Relaxed structures from a DFT study of gaseous Ge(OEt)2; name: diethoxogermanium

They can include metastable forms and fragments. An ion may have rearranged or come apart. Learned potentials proposed many of the starting structures.

The neutral form of Ge(OEt)2 (4 C, 1 Ge, 10 H and 2 O atoms, singlet), relaxed in ωB97X-D3(BJ):
17
pbc="F F F"
Ge -0.258 2.05 -0.154
C -2.451 -1.034 -0.116
C -2.035 0.114 0.791
O -0.675 0.462 0.569
H -1.792 -1.902 0.04
H -3.488 -1.341 0.093
H -2.383 -0.738 -1.175
H -2.7 0.986 0.625
H -2.147 -0.175 1.85
C 2.288 -0.361 -0.853
C 2.225 0.691 0.243
O 1.499 1.843 -0.183
H 1.278 -0.736 -1.083
H 2.906 -1.216 -0.532
H 2.727 0.06 -1.77
H 1.766 0.265 1.151
H 3.24 1.034 0.505

The cation of Ge(OEt)2 (4 C, 1 Ge, 10 H and 2 O atoms, charge +1, doublet), relaxed in ωB97X-D3(BJ):
17
pbc="F F F"
Ge -0.135 2.335 -0.45
C -2.384 -1.031 0.359
C -1.946 0.226 1.071
O -0.647 0.701 0.552
H -1.671 -1.855 0.519
H -3.354 -1.35 0.768
H -2.507 -0.863 -0.721
H -2.631 1.07 0.904
H -1.815 0.086 2.153
C 2.62 -0.379 -1.223
C 2.057 0.529 -0.191
O 1.478 1.698 -0.652
H 1.878 -0.623 -2.001
H 2.975 -1.311 -0.759
H 3.482 0.096 -1.73
H 0.082 0.042 0.6
H 2.518 0.63 0.801

The anion of Ge(OEt)2 (4 C, 1 Ge, 10 H and 2 O atoms, charge -1, doublet), relaxed in ωB97X-D3(BJ):
17
pbc="F F F"
Ge -0.521 0.293 2.506
C -2.307 -0.861 -1.098
C -1.786 0.095 -0.027
O -1.439 -0.614 1.125
H -2.599 -0.319 -2.016
H -1.528 -1.598 -1.36
H -3.183 -1.416 -0.724
H -2.569 0.857 0.191
H -0.922 0.661 -0.433
C 2.599 0.702 -0.256
C 1.638 -0.016 0.691
O 0.9 0.914 1.425
H 3.202 -0.018 -0.839
H 3.283 1.353 0.313
H 2.035 1.337 -0.959
H 2.221 -0.686 1.362
H 0.977 -0.686 0.1
